Relaxed point defects in As16S17 (P1)

Each is one defect in a periodic cell, named by the atoms that it adds and removes. Nearby atoms may have rearranged, and its site needn't be the most stable one. Unless it was free, the lattice is the bulk crystal's, which may come from another functional.

One interstitial H atom (As32HS34, charge +1), loosely relaxed in r2SCAN+rVV10:
67
Lattice="-6.4998 6.8631 -0.2156 -7.1003 -7.0244 -0.5449 -4.185 2.5795 17.9534" pbc="T T T"
As -10.791 -0.168 0.093
S -7.295 -1.775 0.436
As -4.003 -0.075 0.458
S -6.985 5.172 0.628
S -7.615 -5.473 0.85
S -7.333 1.463 0.968
S -10.993 -2.036 1.338
S -4.22 -1.938 1.715
S -11.037 1.212 1.842
S -4.264 1.306 2.202
As -6.327 -1.75 2.443
As -13.116 0.733 2.517
As -5.994 5.182 2.627
As -6.348 0.826 2.862
As -9.1 -3.462 3.891
As -8.895 3.598 3.964
As -9.189 -0.943 4.329
As -8.93 6.094 4.493
S -10.962 2.986 4.626
S -11.304 -0.686 5.043
S -4.091 2.985 5.006
S -4.519 -0.539 5.521
S -7.594 2.78 5.624
S -7.938 -4.176 5.685
As -11.893 -2.61 6.02
S -8.048 -0.838 6.269
As -5.195 -2.467 6.407
S -7.74 6.151 6.413
As -8.34 -2.775 7.4
As -7.74 4.136 7.38
S -10.558 -2.82 7.806
S -10.048 3.774 7.782
As -12.052 1.093 8.373
As -5.27 1.35 8.615
H -10.102 4.795 8.738
S -6.067 -0.627 9.341
As -9.612 0.886 9.295
S -12.944 -0.701 9.367
As -2.843 1.181 9.523
S -12.89 2.543 9.861
S -6.189 2.543 10.259
S -9.495 6.038 10.375
S -9.831 -0.933 10.585
S -10.196 -4.68 10.857
S -9.806 2.327 10.994
As -11.601 6.078 11.153
As -11.911 -0.684 11.358
As -11.866 1.9 11.752
As -5.143 1.742 12.071
As -7.669 -2.387 13.09
As -14.99 -0.041 13.201
As -7.335 4.559 13.254
As -8.222 0.039 13.589
S -9.812 -2.91 13.656
S -9.514 4.097 13.758
S -12.956 4.001 14.703
As -10.158 -1.027 14.865
S -13.632 0.438 14.861
As -9.842 5.957 15.002
S -6.169 4.067 15.107
S -6.85 0.517 15.243
As -13.69 -1.418 16.153
As -13.381 5.524 16.308
S -9.123 -1.398 16.812
S -8.829 5.556 16.96
As -17.392 2.565 17.087
As -10.596 2.636 17.432

One interstitial H atom (As32HS34, charge -1), loosely relaxed in r2SCAN+rVV10:
67
Lattice="-6.4998 6.8631 -0.2156 -7.1003 -7.0244 -0.5449 -4.185 2.5795 17.9534" pbc="T T T"
As -10.837 -0.299 0.027
S -7.632 -5.427 0.311
As -4.202 -0.03 0.394
S -7.477 -1.757 0.732
S -7.046 5.165 0.753
S -7.467 1.514 1.154
S -11.088 1.423 1.455
S -11.173 -1.844 1.625
S -4.304 -1.854 1.722
As -13.21 1.185 2.109
S -4.329 1.385 2.137
As -6.334 -1.658 2.64
As -6.169 5.6 2.769
As -6.341 0.911 2.986
As -9.219 -3.322 3.822
As -8.83 3.619 3.981
As -9.285 -0.819 4.368
S -10.908 2.965 4.502
As -8.948 6.111 4.554
S -4.195 3.122 4.978
S -11.377 -0.568 5.14
S -7.997 -4.117 5.527
S -4.564 -0.575 5.491
S -7.639 2.833 5.717
As -11.951 -2.534 6.081
S -8.048 -0.782 6.251
As -5.139 -2.569 6.372
S -7.793 6.145 6.482
As -8.288 -2.763 7.308
As -8.025 4.14 7.508
S -10.489 -2.81 7.762
S -10.238 4.001 7.875
As -11.953 1.303 8.325
As -5.107 1.457 8.69
S -12.795 -0.605 9.139
As -9.529 1.088 9.23
S -5.916 -0.499 9.43
As -2.643 1.242 9.486
S -12.824 2.589 9.939
S -9.233 6.103 10.261
S -9.682 -0.833 10.38
S -5.944 2.646 10.402
S -9.906 -4.632 10.86
As -11.792 -0.765 11.147
S -9.752 2.342 11.073
As -11.29 6.128 11.154
As -11.802 1.789 11.778
As -4.821 1.779 12.138
As -14.142 4.242 12.982
As -7.591 -0.084 13.222
S -14.495 0.293 13.508
S -9.843 -2.527 13.554
As -7.785 3.662 13.561
As -9.023 5.829 13.713
As -9.826 -0.268 14.269
S -9.311 2.599 14.67
S -5.984 4.262 14.949
S -6.311 0.309 14.983
S -13.309 3.839 15.044
As -13.372 -0.715 15.206
H -10.203 7.175 15.908
As -9.857 5.66 16.012
As -13.549 5.691 16.301
S -9.243 -0.621 16.412
As -17.395 2.327 16.897
S -7.966 6.003 17.211
As -10.892 2.634 17.573

One interstitial H atom (As32HS34, atomic moments summing to 0.6 μB), loosely relaxed in r2SCAN+rVV10:
67
Lattice="-6.4998 6.8631 -0.2156 -7.1003 -7.0244 -0.5449 -4.185 2.5795 17.9534" pbc="T T T"
As -10.812 -0.173 0.051
S -7.3 -1.767 0.421
As -4.016 -0.086 0.413
S -6.992 5.153 0.634
S -7.617 -5.481 0.828
S -7.318 1.475 0.992
S -10.991 -2.034 1.301
S -4.197 -1.946 1.661
S -11.043 1.211 1.791
S -4.242 1.29 2.161
As -6.29 -1.766 2.419
As -13.112 0.724 2.498
As -5.983 5.174 2.633
As -6.308 0.808 2.872
As -9.113 -3.466 3.845
As -8.831 3.586 4.142
As -9.199 -0.938 4.296
S -10.983 3.008 4.531
As -8.882 6.044 4.744
S -4.105 2.987 4.92
S -11.317 -0.664 4.966
S -4.551 -0.552 5.54
S -8.006 -4.209 5.652
S -7.517 2.772 5.803
As -11.89 -2.608 5.97
As -5.341 -2.495 6.285
S -8.12 -0.829 6.263
S -7.661 6.074 6.653
As -8.355 -2.791 7.369
S -10.095 3.742 7.6
As -7.669 4.058 7.631
S -10.557 -2.85 7.784
As -12.058 1.132 8.373
H -10.348 4.687 8.548
As -5.224 1.333 8.64
As -9.617 0.966 9.273
S -12.919 -0.69 9.366
S -6.018 -0.637 9.391
As -2.801 1.169 9.57
S -12.904 2.557 9.886
S -6.163 2.534 10.286
S -9.432 6.046 10.433
S -9.794 -0.874 10.559
S -10.186 -4.66 10.888
S -9.811 2.377 11.001
As -11.534 6.079 11.192
As -11.874 -0.672 11.344
As -11.859 1.909 11.757
As -5.126 1.74 12.1
As -7.656 -2.36 13.086
As -14.973 -0.012 13.178
As -7.322 4.583 13.246
S -9.801 -2.886 13.641
As -8.223 0.067 13.582
S -9.497 4.112 13.763
S -12.961 4.013 14.707
As -10.161 -1.006 14.846
S -13.636 0.447 14.861
As -9.838 5.99 14.972
S -6.17 4.08 15.107
S -6.876 0.522 15.263
As -13.714 -1.408 16.151
As -13.414 5.522 16.319
S -9.156 -1.396 16.799
S -8.855 5.589 16.939
As -17.422 2.539 17.071
As -10.624 2.654 17.43

One interstitial Ag atom (AgAs32S34, charge +1), relaxed in r2SCAN+rVV10:
67
Lattice="-6.4998 6.8631 -0.2156 -7.1003 -7.0244 -0.5449 -4.185 2.5795 17.9534" pbc="T T T"
As -10.789 -0.458 0.107
S -7.216 -1.953 0.402
As -3.985 -0.196 0.464
S -7.577 -5.617 0.674
S -7.088 4.978 0.705
S -7.323 1.312 0.917
S -11.095 -2.257 1.409
S -4.184 -2.044 1.725
S -11.027 1.011 1.782
S -4.286 1.224 2.153
As -6.286 -1.878 2.448
As -13.138 0.658 2.424
As -6.08 5.086 2.711
As -6.354 0.7 2.841
As -9.173 -3.583 3.881
As -8.853 3.404 4.038
As -9.25 -1.052 4.276
As -8.935 5.931 4.474
S -10.941 2.828 4.602
S -11.358 -0.779 5.001
S -4.156 2.88 5.028
S -4.549 -0.668 5.388
S -7.955 -4.262 5.633
S -7.658 2.704 5.8
S -8.056 -0.89 6.169
As -11.636 4.271 6.173
S -7.754 6.072 6.38
As -4.837 4.336 6.588
As -8.284 -2.815 7.326
As -7.999 4.13 7.506
S -10.492 -2.862 7.764
S -10.214 4.08 7.907
As -11.912 1.358 8.216
As -5.155 1.488 8.792
S -12.818 -0.534 9.022
As -9.516 1.152 9.195
S -6.018 -0.449 9.539
As -2.726 1.236 9.673
S -12.853 2.662 9.799
S -9.723 -0.778 10.34
S -6.033 2.716 10.459
S -9.386 6.132 10.534
S -10.036 -4.597 11.033
As -11.844 -0.669 11.029
S -9.778 2.43 11.025
As -11.495 6.162 11.289
As -11.853 1.891 11.633
As -4.981 1.84 12.234
As -14.53 -0.055 12.845
As -7.949 -2.063 12.937
As -7.482 4.441 13.297
S -10.115 -2.538 13.623
S -9.699 4.594 13.788
As -8.415 0.242 13.928
S -13.088 3.98 14.295
S -13.165 0.311 14.541
As -9.564 6.691 14.668
Ag -4.345 2.429 15.191
As -10.149 -0.997 15.32
S -6.595 3.946 15.328
S -6.81 0.416 15.43
As -13.724 -1.216 16.098
As -13.192 5.218 16.164
S -8.836 6.278 16.741
S -8.861 -1.768 16.958
As -17.383 2.253 17.092
As -10.574 2.479 17.406

One interstitial Ag atom (AgAs32S34, charge -1), relaxed in r2SCAN+rVV10:
67
Lattice="-6.4998 6.8631 -0.2156 -7.1003 -7.0244 -0.5449 -4.185 2.5795 17.9534" pbc="T T T"
As -10.733 -0.184 0.09
S -7.262 -1.608 0.275
As -4.061 0.144 0.355
S -6.995 5.289 0.552
S -7.516 -5.342 0.726
S -7.411 1.59 1.072
S -11.056 -2.017 1.356
S -4.193 -1.781 1.556
S -10.981 1.239 1.805
S -4.319 1.414 2.18
As -6.296 -1.706 2.289
As -13.1 0.854 2.422
As -6.065 5.294 2.582
As -6.368 0.83 2.887
As -9.202 -3.417 3.807
As -8.89 3.52 3.98
As -9.289 -0.913 4.354
S -10.983 2.954 4.529
As -8.949 6.033 4.47
S -4.179 3.004 4.948
S -11.395 -0.711 5.095
S -4.562 -0.576 5.397
S -7.971 -4.183 5.519
S -7.723 2.752 5.739
S -8.117 -0.865 6.27
As -5.179 -2.517 6.356
S -7.779 6.089 6.388
As -4.859 4.351 6.599
As -8.324 -2.861 7.312
As -8.063 4.131 7.486
S -10.521 -3.004 7.748
S -10.283 4.094 7.877
As -12.036 1.244 8.185
As -5.298 1.255 8.921
S -12.904 -0.678 8.951
As -9.671 1.094 9.247
As -2.804 0.988 9.644
S -13.025 2.522 9.733
S -6.142 -0.617 9.817
S -9.863 -0.851 10.347
S -6.021 2.594 10.555
S -9.466 5.929 10.577
S -9.958 -4.744 10.925
As -12.003 -0.813 11.011
S -10.031 2.321 11.086
As -11.479 6.101 11.527
As -12.12 1.737 11.628
As -4.865 1.808 12.343
As -7.751 -2.223 12.908
S -9.946 -2.59 13.539
As -7.785 6.391 13.481
As -8.272 0.297 13.594
As -7.308 3.857 13.725
Ag -16.807 1.983 14.306
S -9.177 2.994 14.386
S -13.055 3.9 14.426
S -13.495 0.264 14.474
As -9.8 6.47 14.802
As -10.095 -0.811 14.995
S -6.697 0.492 15.157
S -6.004 4.01 15.625
As -13.19 5.417 16.069
As -13.723 -1.155 16.182
S -8.909 -1.435 16.778
S -8.878 5.795 16.792
As -17.267 2.609 17.012
As -10.664 2.92 17.387

One interstitial Ag atom (AgAs32S34, atomic moments summing to 0.5 μB), relaxed in r2SCAN+rVV10:
67
Lattice="-6.4998 6.8631 -0.2156 -7.1003 -7.0244 -0.5449 -4.185 2.5795 17.9534" pbc="T T T"
As -10.77 -0.34 0.138
As -3.922 -0.353 0.439
S -7.24 -1.927 0.542
S -7.005 5.044 0.719
S -7.579 -5.552 0.775
S -7.179 1.369 0.82
S -11.02 -2.15 1.462
S -4.209 -2.086 1.835
S -11.016 1.11 1.833
S -4.123 1.203 2.031
As -13.11 0.705 2.498
As -6.285 -1.744 2.566
As -6.017 5.141 2.73
As -6.211 0.852 2.763
As -9.111 -3.514 3.857
As -8.84 3.41 4.061
As -9.222 -1 4.338
As -8.904 5.94 4.467
S -10.927 2.854 4.645
S -4.092 2.898 4.963
S -11.335 -0.785 5.056
S -4.509 -0.636 5.405
S -7.905 -4.236 5.603
S -7.652 2.702 5.824
As -11.61 4.312 6.206
S -8.06 -0.889 6.256
S -7.708 6.072 6.363
As -4.806 4.287 6.574
As -8.279 -2.858 7.344
As -7.973 4.151 7.522
S -10.484 -2.986 7.747
S -10.185 4.139 7.939
As -11.891 1.353 8.133
S -12.788 -0.577 8.838
As -5.268 1.395 8.853
As -9.524 1.153 9.186
S -6.135 -0.513 9.633
S -12.897 2.588 9.724
As -2.85 1.145 9.795
S -9.73 -0.82 10.238
S -6.165 2.695 10.446
S -9.543 6.065 10.659
As -11.875 -0.789 10.877
S -10.213 -4.632 11.105
S -9.877 2.347 11.064
As -11.961 1.753 11.567
As -5.192 -0.688 11.675
As -5.201 1.834 12.302
As -14.56 -0.212 12.713
As -7.985 -2.172 12.828
As -7.917 4.335 13.457
S -10.252 -2.324 13.632
As -8.014 0.162 13.672
S -10.038 4.926 14.091
S -12.964 0.028 14.225
S -13.363 3.64 14.239
As -9.439 7.025 14.764
As -10.084 -0.728 15.231
S -6.453 0.081 15.259
Ag -4.293 2.701 15.256
S -6.821 3.818 15.387
As -13.496 -1.267 15.97
As -13.237 4.957 16.055
S -8.542 6.579 16.756
S -8.894 -1.652 16.881
As -17.359 2.384 17.14
As -10.521 2.385 17.402

One interstitial F atom (As32FS34, charge -1), loosely relaxed in r2SCAN+rVV10:
67
Lattice="-6.4998 6.8631 -0.2156 -7.1003 -7.0244 -0.5449 -4.185 2.5795 17.9534" pbc="T T T"
As -10.78 -0.21 0.044
As -4.149 -0.078 0.317
S -7.448 -1.711 0.49
S -7.009 5.161 0.544
S -7.581 -5.477 0.76
S -7.41 1.511 1.089
S -11.026 -2.072 1.298
S -4.301 -1.932 1.607
S -11.041 1.162 1.797
S -4.271 1.285 2.1
As -6.364 -1.72 2.433
As -13.13 0.715 2.448
As -6.033 5.165 2.549
As -6.333 0.848 2.889
As -9.131 -3.455 3.798
As -8.859 3.52 3.953
As -9.22 -0.94 4.295
As -8.925 6.03 4.489
S -10.936 2.932 4.557
S -4.112 2.971 4.934
S -11.331 -0.718 5.031
S -4.525 -0.6 5.449
S -7.939 -4.207 5.55
S -7.648 2.751 5.685
S -8.05 -0.87 6.216
As -5.112 -2.551 6.398
S -7.732 6.083 6.397
As -4.813 4.36 6.541
As -8.288 -2.837 7.3
As -7.984 4.103 7.452
S -10.497 -2.912 7.725
S -10.189 4.032 7.897
As -12.013 1.221 8.304
As -5.199 1.309 8.695
S -12.844 -0.662 9.192
As -9.578 1.066 9.202
S -6.03 -0.586 9.56
As -2.766 1.158 9.601
S -12.899 2.562 9.869
S -6.092 2.63 10.272
S -9.723 -0.826 10.406
S -9.407 6.114 10.57
S -10.103 -4.566 10.862
S -9.807 2.388 10.994
As -11.808 -0.731 11.188
As -11.501 6.197 11.34
As -11.85 1.846 11.713
As -5.046 1.904 12.116
As -7.75 -2.233 13.014
As -14.916 0.021 13.163
As -7.292 4.604 13.227
S -9.847 -2.701 13.596
As -8.17 0.16 13.703
S -9.463 4.142 13.732
S -12.947 3.987 14.545
S -13.591 0.45 14.865
As -9.807 6.026 14.927
As -10.092 -0.74 15.033
S -6.155 4.086 15.089
S -6.732 0.478 15.335
F -9.878 1.203 15.922
As -13.708 -1.416 16.137
As -13.283 5.396 16.259
S -9.005 -1.543 16.825
S -8.856 5.611 16.907
As -17.359 2.538 17.018
As -10.757 2.661 17.383

One interstitial F atom (As32FS34, charge +1), loosely relaxed in r2SCAN+rVV10:
67
Lattice="-6.4998 6.8631 -0.2156 -7.1003 -7.0244 -0.5449 -4.185 2.5795 17.9534" pbc="T T T"
As -10.82 -0.395 0.137
S -7.233 -1.949 0.464
As -3.915 -0.302 0.515
S -7.614 -5.616 0.778
S -7.192 1.327 0.805
S -6.983 4.968 0.789
S -11.042 -2.127 1.535
S -11.035 1.167 1.714
S -4.212 -2.133 1.773
S -4.191 1.148 2.198
As -6.321 -1.843 2.496
As -13.106 0.752 2.488
As -6.314 0.757 2.786
As -6.029 5.182 2.811
As -9.192 -3.468 3.926
As -8.869 3.482 4.061
As -9.253 -0.934 4.326
As -8.978 6.009 4.492
S -10.952 2.876 4.636
S -11.36 -0.642 5.057
S -4.18 3.003 5.065
S -4.594 -0.624 5.418
S -8.025 -4.158 5.712
S -7.672 2.78 5.824
As -11.983 -2.552 6.059
S -8.079 -0.785 6.239
As -5.177 -2.556 6.411
S -7.829 6.143 6.42
As -8.352 -2.702 7.393
As -8.041 4.194 7.529
S -10.568 -2.718 7.813
S -10.257 4.095 7.941
As -12.196 1.453 8.44
As -5.316 1.537 8.556
S -13.07 -0.473 9.218
S -6.181 -0.414 9.254
As -9.81 1.308 9.423
As -2.959 1.379 9.636
S -13.164 2.763 10.003
S -6.36 2.768 10.131
S -9.981 -0.654 10.547
S -9.62 6.269 10.494
S -10.47 -4.46 10.97
As -12.101 -0.654 11.21
As -5.269 -0.572 11.288
S -10.089 2.574 11.277
As -12.173 1.98 11.838
As -5.443 1.932 11.986
S -8.443 -2.866 12.99
As -7.611 4.765 13.13
As -14.775 0.142 13.392
As -8.338 0.465 13.361
As -12.794 4.34 13.408
S -9.754 4.653 13.925
As -9.833 -1.43 14.018
F -9.028 1.652 14.474
S -6.581 -0.165 14.678
S -6.351 3.834 14.744
S -13.124 0.158 14.854
As -9.582 6.364 15.399
S -12.891 3.588 15.557
As -13.388 -1.794 15.971
S -9.439 -1.439 16.219
As -13.725 5.491 16.4
As -17.432 2.297 17.127
S -8.441 5.52 17.123
As -10.442 2.382 17.397

One interstitial F atom (As32FS34, atomic moments summing to 0.5 μB), loosely relaxed in r2SCAN+rVV10:
67
Lattice="-6.4998 6.8631 -0.2156 -7.1003 -7.0244 -0.5449 -4.185 2.5795 17.9534" pbc="T T T"
As -10.921 -0.369 0.031
S -7.212 -1.919 0.406
As -3.951 -0.154 0.525
S -7.722 -5.641 0.832
S -7.073 4.958 0.81
S -7.293 1.329 0.851
S -11.059 -2.117 1.431
S -11.095 1.157 1.658
S -4.196 -2.023 1.752
S -4.297 1.237 2.246
As -6.324 -1.838 2.444
As -13.132 0.71 2.491
As -6.404 0.746 2.812
As -6.024 5.147 2.784
As -9.208 -3.505 3.914
As -8.819 3.472 3.981
As -9.24 -0.969 4.266
S -10.908 2.857 4.51
As -8.95 5.982 4.492
S -11.332 -0.646 5.018
S -4.188 2.999 5.097
S -4.573 -0.673 5.383
S -8.016 -4.198 5.677
S -7.627 2.753 5.741
As -11.939 -2.528 6.088
S -8.014 -0.813 6.141
As -11.654 4.233 6.114
S -7.819 6.092 6.432
As -8.297 -2.704 7.34
As -8.037 4.107 7.487
S -10.5 -2.633 7.824
S -10.254 3.938 7.838
As -12.087 1.303 8.524
As -5.264 1.597 8.539
S -6.009 -0.442 9.058
S -12.878 -0.599 9.412
As -9.651 1.206 9.405
As -2.852 1.414 9.486
S -12.992 2.643 10.086
S -9.391 6.212 10.125
S -6.263 2.599 10.282
S -9.732 -0.695 10.618
As -11.506 6.044 10.82
S -10.329 -4.652 10.939
S -9.86 2.562 11.182
As -11.827 -0.651 11.383
As -11.897 1.986 11.928
As -5.249 1.599 12.011
As -7.622 4.95 12.99
S -8.63 -3.15 13.259
As -14.674 0.295 13.348
As -13.07 4.529 13.374
S -9.833 4.976 13.6
As -8.271 0.428 13.812
As -9.821 -1.503 14.206
F -9.649 1.505 14.27
S -6.583 3.888 14.672
S -13.171 0.148 14.956
As -9.673 6.638 15.132
S -12.693 4.037 15.515
S -7.135 0.554 15.724
S -9.517 -1.756 16.403
As -6.57 5.212 16.507
As -13.875 5.525 16.745
S -8.742 5.658 16.922
As -17.568 2.301 17.126
As -10.481 2.475 17.387

One interstitial Li atom (As32LiS34, charge +1), loosely relaxed in r2SCAN+rVV10:
67
Lattice="-6.4998 6.8631 -0.2156 -7.1003 -7.0244 -0.5449 -4.185 2.5795 17.9534" pbc="T T T"
As -10.777 -0.127 0.05
S -6.872 5.102 0.335
As -4.116 -0.367 0.488
S -7.655 -5.579 0.744
S -7.482 -1.841 0.687
S -7.264 1.458 0.912
S -10.97 -2.054 1.195
S -4.372 -2.149 1.797
S -11.143 1.164 1.823
S -4.192 1.143 2.127
As -13.213 0.558 2.428
As -5.996 5.033 2.404
As -6.41 -1.732 2.652
As -6.292 0.862 2.853
As -9.161 -3.486 3.85
As -8.896 3.383 4.019
As -9.249 -0.972 4.363
As -8.952 5.904 4.495
S -10.978 2.829 4.633
S -4.147 2.92 4.921
S -11.373 -0.773 5.046
S -4.556 -0.683 5.444
S -7.965 -4.274 5.574
S -7.685 2.657 5.758
As -11.656 4.249 6.224
S -8.1 -0.924 6.291
S -7.748 6.013 6.383
As -4.859 4.296 6.539
As -8.337 -2.916 7.329
As -8.004 4.061 7.488
S -10.55 -3.014 7.723
S -10.211 4.018 7.937
As -12.015 1.235 8.312
As -5.238 1.225 8.689
S -12.874 -0.671 9.134
As -9.602 1.041 9.263
As -2.801 1.067 9.585
S -6.093 -0.615 9.654
S -12.925 2.533 9.902
S -6.11 2.629 10.218
S -9.777 -0.88 10.429
S -9.473 6.073 10.655
S -10.096 -4.571 10.786
As -11.894 -0.767 11.134
S -9.854 2.317 11.091
As -11.555 6.263 11.418
As -11.918 1.773 11.743
As -5.048 1.989 12.066
As -14.029 4.419 12.964
As -7.415 4.873 13.111
As -8.018 0.049 13.231
S -9.752 -2.792 13.577
S -9.445 4.025 13.857
As -8.208 7.142 13.914
As -10.16 -0.719 14.38
S -6.032 4.317 14.837
S -13.85 0.59 14.954
S -6.806 0.687 15.004
S -13.087 4.192 15.005
As -9.859 5.772 15.276
Li -7.944 2.915 15.61
As -13.514 -1.326 16.062
As -13.674 5.911 16.34
S -9.437 -0.832 16.508
As -17.341 2.583 16.945
S -8.586 5.221 17.036
As -10.727 2.417 17.507

One interstitial Li atom (As32LiS34, charge -1), loosely relaxed in r2SCAN+rVV10:
67
Lattice="-6.4998 6.8631 -0.2156 -7.1003 -7.0244 -0.5449 -4.185 2.5795 17.9534" pbc="T T T"
As -10.73 -0.233 0.049
As -4.021 -0.354 0.495
S -7.309 -1.959 0.645
S -6.888 5.052 0.61
S -7.55 -5.591 0.822
S -7.271 1.312 1.019
S -10.913 -2.1 1.296
S -10.988 1.14 1.794
S -4.19 -2.148 1.857
S -4.17 1.102 2.211
As -13.049 0.639 2.498
As -6.268 -1.865 2.619
As -5.896 5.087 2.617
As -6.25 0.725 2.924
As -9.05 -3.529 3.909
As -8.736 3.396 4.049
As -9.116 -1 4.327
As -8.831 5.92 4.486
S -10.813 2.803 4.644
S -4.039 2.954 5.044
S -11.223 -0.728 5.05
S -4.439 -0.712 5.424
S -7.87 -4.242 5.677
S -7.529 2.709 5.808
As -11.827 -2.632 6.081
S -7.916 -0.864 6.217
As -11.521 4.225 6.224
S -7.671 6.058 6.404
As -8.171 -2.787 7.374
As -7.908 4.11 7.534
S -10.378 -2.809 7.798
S -10.112 4.016 7.947
As -4.977 1.394 8.512
As -12.045 1.424 8.775
S -12.828 -0.645 9.077
S -5.927 -0.508 9.255
As -9.587 1.22 9.547
As -2.655 1.288 9.645
S -6.032 2.635 10.045
S -9.388 6.187 10.467
S -9.787 -0.815 10.622
S -13.013 2.295 10.612
S -10.18 -4.544 10.959
As -11.949 -1.223 11.074
S -9.434 2.648 11.161
As -5.039 -0.648 11.307
As -5.178 1.889 11.97
Li -11.335 3.381 12.316
As -12.51 0.87 12.354
As -7.989 -2.503 13.084
As -7.736 5.086 13.125
As -7.978 0.042 13.24
As -14.835 0.437 13.392
S -10.13 -2.496 13.818
S -9.835 4.675 13.875
S -13.219 3.824 14.639
As -9.993 -0.398 14.736
S -6.442 4.139 14.718
S -6.409 0.366 14.773
S -13.684 0.336 15.338
As -10.086 6.114 15.594
As -13.146 5.594 16.094
As -6.677 5.252 16.649
S -8.951 -0.829 16.65
As -17.345 2.454 17.046
S -8.873 5.069 17.146
As -10.605 2.391 17.525

One interstitial Li atom (As32LiS34, atomic moments summing to 0.5 μB), loosely relaxed in r2SCAN+rVV10:
67
Lattice="-6.4998 6.8631 -0.2156 -7.1003 -7.0244 -0.5449 -4.185 2.5795 17.9534" pbc="T T T"
As -10.701 -0.24 0.12
S -7.244 -1.93 0.59
As -3.982 -0.3 0.559
S -6.843 5.052 0.574
S -7.527 -5.593 0.841
S -7.258 1.355 1.032
S -10.895 -2.115 1.343
S -4.195 -2.109 1.893
S -10.988 1.128 1.864
S -4.177 1.144 2.261
As -13.059 0.603 2.524
As -6.284 -1.844 2.615
As -5.903 5.058 2.605
As -6.269 0.738 2.942
As -9.055 -3.52 3.9
As -8.865 3.362 4.115
As -9.166 -1 4.367
As -8.903 5.898 4.47
S -10.94 2.826 4.765
S -11.292 -0.769 5.034
S -4.056 2.913 4.957
S -4.494 -0.672 5.456
S -7.908 -4.228 5.694
S -7.644 2.685 5.866
S -8.052 -0.876 6.316
As -11.601 4.307 6.31
S -7.686 6.067 6.352
As -4.817 4.317 6.526
As -8.307 -2.83 7.412
As -7.939 4.164 7.538
S -10.539 -2.955 7.729
S -10.136 4.188 8.02
As -5.099 1.377 8.617
As -12.177 1.547 8.626
S -12.899 -0.54 8.936
As -9.721 1.308 9.447
S -6.014 -0.509 9.454
As -2.738 1.27 9.686
S -9.744 -0.837 10.096
S -6.124 2.674 10.146
S -13.065 2.364 10.533
S -9.423 6.226 10.648
As -11.86 -1.145 10.853
S -10.195 -4.488 10.973
As -5.066 -0.545 11.47
S -9.961 2.078 11.514
As -12.123 1.021 12.119
As -5.187 2 12.053
Li -11.548 3.842 12.329
As -8.222 -1.855 12.731
As -7.559 4.68 13.148
As -14.702 0.039 13.367
As -7.862 0.494 13.636
S -10.294 -1.736 13.667
S -13.497 3.782 13.996
S -9.722 4.39 13.964
S -6.383 3.747 14.81
S -6.137 0.149 14.965
S -13.277 0.022 15.091
As -9.742 -0.139 15.193
As -9.723 6.086 15.461
As -13.031 5.072 15.826
As -6.433 5.064 16.64
S -8.627 -1.268 16.771
As -17.283 2.474 17.072
S -8.619 5.188 17.173
As -10.563 2.463 17.536

One interstitial Na atom (As32NaS34, charge +1), loosely relaxed in r2SCAN+rVV10:
67
Lattice="-6.4998 6.8631 -0.2156 -7.1003 -7.0244 -0.5449 -4.185 2.5795 17.9534" pbc="T T T"
As -10.756 -0.165 0.017
S -7.245 -1.733 0.332
As -3.973 -0.034 0.411
S -6.96 5.178 0.562
S -7.569 -5.47 0.826
S -7.301 1.496 0.979
S -10.946 -2.055 1.242
S -4.159 -1.932 1.615
S -10.984 1.186 1.79
S -4.24 1.298 2.194
As -6.271 -1.789 2.336
As -13.062 0.708 2.475
As -5.946 5.165 2.546
As -6.315 0.777 2.842
As -9.127 -3.751 3.86
As -8.778 3.765 3.907
As -9.148 -1.211 3.965
S -10.871 3.087 4.456
As -8.876 6.222 4.634
S -11.218 -0.777 4.777
S -4.123 2.881 5.062
S -4.486 -0.504 5.573
S -7.562 2.874 5.601
S -7.916 -4.257 5.685
S -7.926 -0.912 5.863
As -11.839 -2.584 5.992
Na -9.783 1.212 6.313
As -5.057 -2.501 6.4
S -7.712 6.138 6.559
As -8.21 -2.686 7.266
As -7.92 4.102 7.478
S -10.417 -2.614 7.736
S -10.135 3.827 7.855
As -12.123 1.01 8.503
As -5.245 1.398 8.654
S -6.032 -0.584 9.346
As -9.67 0.872 9.415
S -12.983 -0.777 9.512
As -2.836 1.23 9.643
S -12.924 2.539 9.908
S -6.234 2.595 10.261
S -9.467 6.11 10.478
S -9.875 -0.923 10.716
S -10.291 -4.584 10.938
S -9.822 2.381 11.037
As -11.584 6.127 11.168
As -11.95 -0.642 11.498
As -11.877 1.959 11.808
As -5.238 1.789 12.099
As -7.674 -2.327 13.134
As -15.03 0 13.199
As -7.364 4.599 13.252
S -9.812 -2.878 13.703
As -8.259 0.089 13.663
S -9.53 4.106 13.774
S -12.951 4.041 14.734
As -10.18 -1.015 14.929
S -13.685 0.468 14.881
As -9.872 5.973 15
S -6.193 4.1 15.103
S -6.897 0.549 15.332
As -13.725 -1.399 16.155
As -13.395 5.534 16.363
S -9.132 -1.427 16.857
As -17.366 2.581 17.037
S -8.864 5.567 16.957
As -10.564 2.72 17.394
